Relaxed surfaces of RhSmCa2 (P3m1)

Miller indices refer to the conventional cell with roughly a = 4.0 Å, c = 9.5 Å. A slab's termination, or an adsorbate's site, needn't be the most stable one. Unless it was free, the lattice is the bulk crystal's, which may come from another functional.

A (0001) slab (4 Ca, 2 Rh and 2 Sm atoms), relaxed in r2SCAN with the first 3 atoms held:
8
Lattice="4.0389 0 0 -2.0194 3.4978 0 0 0 31.226" pbc="T T F"
Ca 0 0 13.985
Ca 2.019 1.166 17.241
Rh 0 0 18.902
Ca 2.019 1.166 7.821
Rh 0 0 9.394
Sm 0 2.332 10.821
Sm 0 2.332 20.307
Ca 0 0 23.356
